Relaxed structures: amorphous Al52Ti25Si23 oxide

A learned potential made each cell by melting and quenching, and DFT then relaxed it at 0 K.

A cell of the glass, with its volume free (Al18O61Si8Ti9), relaxed in r2SCAN+rVV10:
96
Lattice="10.3696 0 0 0 10.3696 0 0 0 10.3696" pbc="T T T"
Al 7.067 3.558 0.103
O 7.377 5.514 0.174
Si 5.277 8.534 0.168
O 5.336 6.917 0.284
Ti 2.08 8.701 0.434
O 6.168 1.856 0.497
Si 2.612 2.887 0.57
O 0.986 2.804 0.844
O 9.942 6.05 0.822
O 8.928 8.497 1.169
O 8.382 3.056 1.267
O 9.759 0.864 1.353
O 5.668 4.093 1.389
O 5.846 9.099 1.588
Si 9.907 7.334 1.758
Al 5.238 2.291 1.922
Ti 6.295 5.656 1.917
O 3.428 2.665 2.008
O 1.014 8.032 1.953
O 1.884 0.314 2.46
O 3.401 8.642 2.54
O 4.585 0.689 2.755
Si 4.784 9.442 2.773
Ti 0.229 1.054 2.925
Al 8.188 3.14 2.996
O 6.454 2.556 3.241
O 7.538 5 3.199
O 5.214 6.326 3.152
O 9.367 6.992 3.345
Al 1.919 9.097 3.443
Al 3.001 1.442 3.485
O 9.705 3.953 3.616
O 8.872 1.584 3.863
O 1.374 2.264 3.875
O 0.143 9.823 3.969
O 5.404 9.014 4.2
Al 8.967 5.405 4.301
O 1.381 7.724 4.504
O 8.045 9.285 4.521
Al 0.712 3.686 4.714
Ti 9.898 8.278 4.686
O 4.058 2.237 4.806
Al 5.786 2.722 4.822
O 2.694 10.174 4.802
Al 5.371 6.039 4.852
O 2.346 4.486 5.034
Si 6.639 8.738 5.163
O 0.249 5.529 5.327
Al 1.919 6.238 5.318
Ti 8.153 0.753 5.358
O 5.275 4.35 5.387
O 6.712 7.127 5.464
O 3.849 6.577 5.616
O 6.934 1.926 5.819
Al 3.641 3.635 5.803
O 8.372 5.192 6.004
O 10.169 3.183 6.269
O 9.344 7.828 6.334
Si 2.335 0.054 6.374
O 1.581 1.484 6.505
O 6.552 9.651 6.484
O 9.408 0.719 6.625
Al 8.022 6.652 6.918
Al 10.027 4.851 7.013
O 1.94 6.902 6.997
Si 0.13 1.822 7.136
O 1.338 9.355 7.085
Si 3.562 7.032 7.194
O 3.672 0.366 7.27
O 3.528 3.3 7.526
O 4.363 8.32 7.547
Al 5.257 9.814 7.697
O 1.074 4.616 8.012
O 6.686 6.61 8.031
Ti 0.485 7.996 8.023
O 9.366 6.165 8.19
O 5.63 1.127 8.339
O 3.922 5.835 8.255
Al 3.995 1.802 8.364
Al 2.659 4.546 8.595
O 0.187 1.893 8.73
O 9.457 8.78 8.813
O 6.019 3.96 9.053
Ti 5.74 5.691 9.169
O 8.822 3.748 9.406
O 6.167 9.329 9.399
O 1.511 7.56 9.493
Al 6.647 0.701 9.684
O 8.378 0.795 9.71
Al 9.027 5.471 9.828
O 3.176 1.787 9.883
O 3.783 9.074 10.241
O 2.935 4.325 10.285
Ti 9.484 9.791 10.337
O 0.975 9.954 10.272
Ti 9.768 2.378 10.355

A cell of the glass, with its volume free (Al20O66Si9Ti9), relaxed in r2SCAN+rVV10:
104
Lattice="10.549 0 0 0 10.549 0 0 0 10.549" pbc="T T T"
O 8.62 4.152 0.031
O 4.196 2.966 0.147
Al 6.338 0.383 0.232
O 9.742 1.218 0.223
Al 7.035 4.912 0.288
O 7.273 6.622 0.49
Al 10.39 4.759 0.642
Al 0.159 7.572 0.723
O 0.625 9.386 0.655
Si 2.166 10.007 0.713
O 8.947 8.327 0.873
Ti 8.391 2.428 1.073
O 1.522 4.582 1.072
Al 2.643 5.874 1.145
O 7.751 0.291 1.298
Ti 9.449 10.187 1.263
O 6.448 3.63 1.391
Si 5.04 2.801 1.562
O 5.063 8.984 1.628
O 4.317 6.107 1.725
O 9.877 6.189 1.68
O 5.371 1.201 1.796
O 9.884 3.412 1.853
O 1.562 7.162 1.91
Al 8.28 6.998 2.035
O 2.786 10.466 2.111
Al 4.461 10.382 2.629
O 10.031 0.194 2.797
Ti 5.104 7.318 2.759
O 8.068 2.243 2.887
O 4.249 3.306 2.875
O 7.935 5.398 2.968
O 7.064 7.882 3.078
Ti 0.441 6.753 3.439
O 9.623 7.964 3.408
Ti 9.245 3.935 3.495
Al 8.908 1.004 3.839
O 3.763 7.801 3.773
O 10.495 5.082 4.032
O 1.712 3.008 4.184
O 5.701 5.955 4.218
Al 8.155 8.406 4.414
O 4.743 10.187 4.358
Ti 3.472 3.394 4.492
Si 7.263 5.583 4.508
O 8.081 10.212 4.602
O 9.778 2.348 4.716
O 7.786 4.051 4.876
O 1.247 7.286 5.035
O 3.258 5.134 5.06
O 8.341 6.69 5.121
Al 3.932 8.868 5.13
Si 0.794 2.129 5.162
O 0.996 0.556 5.306
O 3.538 1.754 5.436
O 6.589 1.568 5.86
O 5.15 3.684 5.877
Ti 4.722 5.566 5.994
Al 6.899 3.294 6.147
O 2.512 9.289 6.209
Al 7.313 10.497 6.199
O 4.727 7.69 6.273
Si 1.292 8.189 6.334
O 7.435 8.465 6.258
O 6.736 5.66 6.44
Ti 4.792 1.364 6.607
O 10.414 8.897 6.612
Al 1.857 0.435 6.84
O 1.213 2.464 6.756
Si 7.891 6.835 6.834
O 5.698 10.177 7.043
O 8.615 0.247 7.297
O 9.31 6.415 7.425
O 1.154 4.954 7.613
Ti 5.775 8.439 7.611
O 7.615 3.252 7.72
O 3.299 0.767 7.783
O 4.102 5.515 7.765
O 1.657 7.41 7.775
Si 9.742 9.805 7.82
Si 1.394 3.472 8.05
O 0.538 0.195 8.214
Al 0.237 6.258 8.234
O 5.208 2.256 8.289
O 7.13 7.301 8.339
Al 3.211 6.854 8.567
O 2.892 3.203 8.658
O 4.478 8.049 8.846
Si 6.588 2.931 8.874
O 9.238 8.887 9.027
O 0.378 2.975 9.191
Al 4.083 4.392 9.335
Al 3.656 1.57 9.423
O 5.979 4.391 9.463
Al 0.505 1.324 9.651
Al 7.848 8.055 9.898
O 7.077 1.901 10.046
O 3.188 5.827 9.983
O 0.155 6.35 9.958
O 6.522 9.255 9.954
O 4.685 0.268 10.086
O 2.086 0.864 10.305
Al 4.667 9.03 10.376
O 2.918 8.792 10.528

A cell of the glass, with its volume free (Al18O61Si8Ti9), relaxed in r2SCAN+rVV10:
96
Lattice="10.4136 0 0 0 10.4136 0 0 0 10.4136" pbc="T T T"
O 6.767 2.353 0.257
O 0.232 4.241 0.61
O 2.996 9.159 0.574
Ti 1.975 4.745 0.659
O 5.676 5.168 0.673
Al 9.587 8.737 0.808
O 2.855 3.148 1.032
Al 5.3 1.341 1.088
O 5.703 10.024 1.097
O 8.323 4.605 1.293
O 4.505 7.527 1.253
O 9.575 7.052 1.397
Al 6.979 8.936 1.434
O 0.557 9.748 1.415
O 9.731 1.597 1.641
Ti 6.665 3.845 1.645
O 2.037 5.943 1.948
Ti 9.653 3.371 2.048
Al 4.09 9.356 1.99
O 3.843 0.788 2.124
O 6.972 7.332 2.228
O 8.507 9.267 2.33
O 5.595 2.478 2.435
Ti 5.394 6.413 2.364
Si 0.323 0.598 2.457
O 1.581 1.503 2.78
O 7.997 2.963 3.092
O 5.952 4.768 3.127
Ti 8.78 7.096 3.086
Al 1.713 7.044 3.235
Si 3.081 1.669 3.268
O 2.747 8.474 3.311
O 0.235 3.668 3.469
O 5.099 9.148 3.508
O 3.405 3.234 3.653
O 10.233 0.126 3.904
O 0.081 7.318 3.935
Al 5.124 3.483 4.001
O 4.526 6.675 3.955
Al 8.64 9.916 3.978
O 8.323 5.648 4.06
Si 4.075 8.215 4.339
O 7.625 0.704 4.586
Si 7.715 2.28 4.555
O 3.338 0.943 4.712
O 2.023 6.102 4.708
O 8.192 8.385 4.688
O 6.292 2.783 5.175
Al 0.212 3.289 5.173
O 8.914 2.941 5.508
Ti 2.799 4.629 5.482
O 4.573 4.351 5.603
Al 0.484 6.657 5.643
O 1.798 2.799 5.82
Ti 8.53 5.035 5.785
O 0.079 4.891 5.908
O 3.723 8.345 5.892
Si 2.776 1.45 6.165
Si 8.084 8.074 6.291
O 9.081 6.773 6.41
O 7.116 4.744 6.708
O 1.924 0.264 6.805
O 1.07 7.894 6.766
O 6.578 7.876 6.763
Al 5.705 3.654 6.889
O 4.065 2.008 7.052
O 2.585 5.315 7.059
Al 2.617 9.073 7.087
O 8.808 9.224 7.188
Al 5.481 8.662 7.848
O 4.174 9.837 7.853
O 6.374 2.334 8.058
Al 5.011 0.987 8.24
O 5.072 4.703 8.352
Al 3.329 4.859 8.531
Al 0.632 7.713 8.474
O 6.462 10.116 8.456
O 2.273 8.398 8.839
Ti 8.248 9.912 8.791
O 8.591 1.218 9.056
O 2.472 3.458 9.063
O 8.464 3.805 9.12
O 10.409 6.235 9.102
O 5.035 7.437 9.064
Si 7.566 2.483 9.213
Al 5.919 5.88 9.427
O 7.617 6.277 9.486
O 10.384 9.02 9.562
O 1.748 1.062 9.929
O 4.351 1.575 9.893
O 2.945 5.953 9.873
Ti 9.066 5.369 9.985
Si 2.81 2.231 10.067
Al 3.539 7.684 10.091
Al 1.564 9.789 10.207
O 7.992 8.959 10.381

A cell of the glass, with its volume free (Al18O61Si8Ti9), relaxed in r2SCAN+rVV10:
96
Lattice="10.3787 0 0 0 10.3787 0 0 0 10.3787" pbc="T T T"
Si 6.676 0.695 0.071
O 1.708 8.973 0.208
O 5.003 7.198 0.321
O 1.922 3.415 0.628
O 6.341 9.669 0.772
Al 2.358 5.06 0.91
Al 5.464 5.526 0.854
O 1.301 6.516 1.128
O 1.988 0.812 1.152
O 7.479 1.736 1.192
Ti 9.39 2.142 1.314
Si 8.509 5.156 1.366
Al 5.208 8.543 1.436
O 9.139 6.653 1.464
O 9.627 0.355 1.59
O 6.946 5.21 1.599
O 4.059 4.821 1.688
Si 1.995 2.296 1.779
Al 2.039 9.581 1.941
Si 0.15 7.107 2.151
O 3.619 8.839 2.251
O 9.273 4.077 2.35
O 0.427 8.694 2.397
O 5.168 1.033 2.456
O 0.575 2.367 2.647
Al 6.79 1.508 2.828
O 3.205 2.643 2.874
O 1.841 4.675 2.945
O 5.725 7.874 3.006
Al 9.257 9.736 3.084
Si 3.495 4.367 3.196
O 7.571 0.08 3.459
O 2.316 0.144 3.593
Al 0.205 3.881 3.558
O 3.387 6.279 3.597
O 0.199 6.424 3.643
O 6.908 3.004 3.663
O 8.479 8.235 3.717
Ti 4.074 0.788 3.767
Al 4.044 7.966 3.907
Al 6.767 8.916 4.018
O 8.189 5.408 4.404
Ti 1.811 6.156 4.538
O 10.136 10.333 4.485
O 4.259 4.247 4.577
O 2.181 8.151 4.621
O 5.124 9.714 4.613
Si 7.768 3.898 4.687
O 9.212 3.058 4.842
Al 8.462 7.007 4.979
Ti 1.305 9.98 5.133
O 0.928 4.239 5.169
O 4.63 1.681 5.269
O 6.862 7.716 5.504
Al 5.119 3.308 5.71
O 4.258 7.514 5.735
O 6.765 3.967 5.981
O 1.364 1.492 6.155
Ti 0.109 2.855 6.258
O 3.127 9.901 6.306
O 1.789 6.361 6.402
O 9.465 7.076 6.434
Al 4.938 0.186 6.456
Si 5.634 7.777 6.577
Al 2.644 8.072 6.566
O 0.973 8.981 6.75
O 8.558 9.755 6.933
O 6.496 1.197 7.048
Al 0.239 5.911 7.202
O 5.579 9.163 7.33
Al 2.477 0.785 7.415
O 9.052 2.009 7.401
O 4.876 3.605 7.437
Al 9.787 8.608 7.508
Si 7.97 0.7 7.612
O 0.113 4.151 7.616
O 5.617 6.568 7.683
O 4.089 1.198 7.751
O 8.183 5.138 7.93
Ti 6.381 4.732 7.953
O 3.139 7.766 8.338
Al 5.431 2.131 8.37
O 0.337 6.958 8.625
Ti 8.836 3.615 8.729
O 1.486 0.784 8.786
O 7.043 3.139 8.763
Al 4.387 6.589 9.077
O 9.909 9.334 9.147
O 7.731 0.519 9.223
O 5.409 5.064 9.544
Ti 1.751 7.414 9.635
O 2.864 5.845 9.779
Ti 0.464 0.135 10.023
O 5.399 1.524 9.993
O 9.92 2.028 10.051
O 8.935 4.422 10.358

A cell of the glass, with its volume free (Al20O64Si8Ti9), relaxed in r2SCAN+rVV10:
101
Lattice="10.3817 0 0 0 10.3817 0 0 0 10.3817" pbc="T T T"
O 8.233 0.261 0.114
O 7.253 2.86 0.129
O 4.438 2.739 0.246
Si 9.751 10.155 0.247
O 5.477 5.235 0.329
Ti 0.415 7.101 0.298
O 7.366 7.306 0.273
O 9.776 8.521 0.45
Ti 8.899 3.759 0.553
O 1.967 7.997 0.697
Si 2.872 2.524 0.81
Al 5.935 3.669 0.931
O 0.372 0.54 1.324
O 2.192 3.857 1.312
Si 3.395 7.66 1.292
O 7.563 4.806 1.471
Si 7.331 6.398 1.555
Ti 4.348 0.196 1.768
O 9.587 3.187 2.027
O 3.068 1.458 2.055
O 0.688 6.182 2.057
O 3.45 6.288 2.142
O 4.049 8.829 2.147
O 5.953 0.614 2.474
Al 2.05 5.061 2.491
O 5.611 3.203 2.613
O 6.083 6.632 2.596
O 8.48 6.877 2.681
Si 0.371 0.302 2.935
O 9.454 9.762 3.067
Al 4.708 5.93 3.532
O 1.662 9.848 3.495
Ti 6.08 1.931 3.723
Ti 10.092 6.189 3.677
Al 9.497 3.133 3.775
O 0.703 4.393 3.811
O 0.305 1.661 3.909
O 3.255 4.93 3.985
O 7.878 2.194 4.089
O 7.034 8.669 4.22
Ti 7.254 6.7 4.274
O 4.251 10.113 4.294
O 6.043 4.958 4.407
O 8.738 4.982 4.404
Al 8.687 9.225 4.465
Si 2.694 9.914 4.744
O 1.045 6.619 4.797
O 5.062 7.185 4.809
Al 5.448 8.987 4.897
O 9.1 7.535 4.959
Ti 1.942 4.998 5.216
O 4.87 2.749 5.312
O 2.402 0.96 5.489
O 9.144 0.001 5.694
O 6.49 0.685 5.659
Al 0.839 1.973 5.668
O 9.552 2.935 5.743
O 2.587 8.621 5.685
Si 5.694 4.112 5.781
Al 8.122 1.533 5.888
O 2.073 3.292 5.969
Al 8.593 4.472 6.115
O 7.314 6.456 6.193
Al 3.587 1.993 6.38
O 7.116 3.562 6.423
O 5.603 8.709 6.628
O 4.857 5.163 6.668
Al 5.587 6.852 6.653
Al 9.037 7.326 6.782
O 2.247 5.82 6.866
O 0.158 8.515 7.003
O 0.532 1.274 7.24
O 9.498 5.569 7.183
Ti 1.837 7.754 7.168
Ti 6.101 0.134 7.431
O 4.254 0.597 7.484
Al 9.766 10.184 7.482
O 8.161 0.899 7.691
O 3.747 2.948 7.879
Al 2.774 4.413 7.954
O 8.297 8.356 7.975
O 2.956 8.498 8.287
O 1.138 3.844 8.445
O 5.824 6.736 8.481
Al 0.095 5.22 8.635
O 6.086 1.539 8.737
Al 0.675 2.002 8.883
O 0.857 6.799 8.895
O 5.972 9.331 8.999
Al 4.33 1.714 9.09
O 3.429 5.466 9.148
Al 7.069 7.996 9.127
O 0.07 0.089 9.188
Al 4.249 9.113 9.242
Al 7.799 1.581 9.392
O 9.443 2.595 9.47
Si 4.784 6.104 9.605
O 2.206 1.893 9.845
O 9.715 5.34 10.222
O 4.125 0.147 10.281
O 4.39 7.588 10.34

A cell of the glass, with its volume free (Al18O63Si9Ti9), relaxed in r2SCAN+rVV10:
99
Lattice="10.3163 0 0 0 10.3163 0 0 0 10.3163" pbc="T T T"
O 6.578 3.714 0.082
O 6.247 6.513 0.058
O 8.547 5.059 0.285
O 3.036 4.746 0.617
O 9.071 7.852 0.59
O 4.508 10.153 0.657
O 7.098 9.81 0.841
O 10.127 0.092 1.005
Si 0.053 7 1.014
O 4.713 2.454 1.205
Al 9.248 1.646 1.373
Ti 6.86 5.507 1.364
O 1.264 7.985 1.48
Al 3.274 8.329 1.454
Al 3.73 0.957 1.817
Ti 7.975 8.639 1.878
O 2.505 2.24 2.008
Ti 3.633 3.927 2.039
O 2.581 9.883 2.121
O 5.224 5.225 2.274
O 9.973 3.045 2.37
O 10.205 6.159 2.411
O 7.927 1.837 2.519
O 3.072 6.802 2.538
O 7.45 6.938 2.465
Ti 0.822 9.674 2.707
O 4.752 8.365 2.785
O 2.031 4.498 3.042
Al 1.24 2.75 3.096
O 7.87 4.604 3.12
O 9.236 9.176 3.094
Ti 1.432 6.496 3.329
O 4.702 0.671 3.4
Si 8.525 3.106 3.361
Al 4.644 6.572 3.42
O 0.619 0.937 3.529
O 6.901 9.49 3.654
Si 5.295 9.488 3.848
O 4.017 3.353 3.952
O 1.165 8.345 4.11
Al 7.689 6.131 4.193
Al 4.986 2.06 4.528
O 6.044 6.761 4.512
O 6.624 2.561 4.648
Al 8.317 9.423 4.676
Al 2.673 4.257 4.809
O 1.497 2.83 4.857
O 9.074 2.983 4.907
O 3.961 5.748 4.91
O 1.374 5.768 5.018
O 8.523 7.521 5.073
Al 0.39 1.508 5.373
O 4.881 9.296 5.394
O 9.243 0.349 5.554
O 7.405 5.225 5.75
Al 1.104 8.789 5.836
O 1.678 0.137 5.893
O 4.397 1.645 6.133
Ti 7.418 3.267 6.083
Ti 5.51 5.736 6.051
O 2.857 4.309 6.632
O 7.338 9.101 6.553
Al 3.18 0.496 6.74
O 5.517 3.996 6.658
Si 8.523 7.93 6.708
O 2.185 7.766 6.753
O 9.996 8.519 6.789
Ti 1.835 5.91 6.851
Al 5.488 8.919 7.047
O 0.068 1.918 7.194
O 7.565 1.892 7.204
Al 8.903 0.792 7.31
Al 4.027 3.091 7.27
O 0.119 5.739 7.408
O 5.282 7.091 7.458
O 2.639 1.907 7.703
O 3.795 9.482 7.729
O 8.153 7.01 7.983
Si 1.196 2.281 8.349
O 8.33 4.209 8.291
O 2.63 6.257 8.534
Al 2.646 8.194 8.543
Ti 9.252 5.78 8.721
O 9.228 10.214 8.765
O 1.163 3.773 8.908
O 5.974 9.027 8.938
O 4.411 3.326 8.957
Al 5.274 7.389 9.273
O 1.256 8.976 9.296
O 6.042 1.315 9.501
O 1.069 1.244 9.565
Al 1.949 5.106 9.67
Si 0.239 10.166 9.676
Si 8.119 3.674 9.821
Si 5.349 2.678 10.038
O 0.487 6.092 10.057
O 3.735 7.846 10.069
Si 5.888 10.153 10.132
O 8.867 2.335 10.154
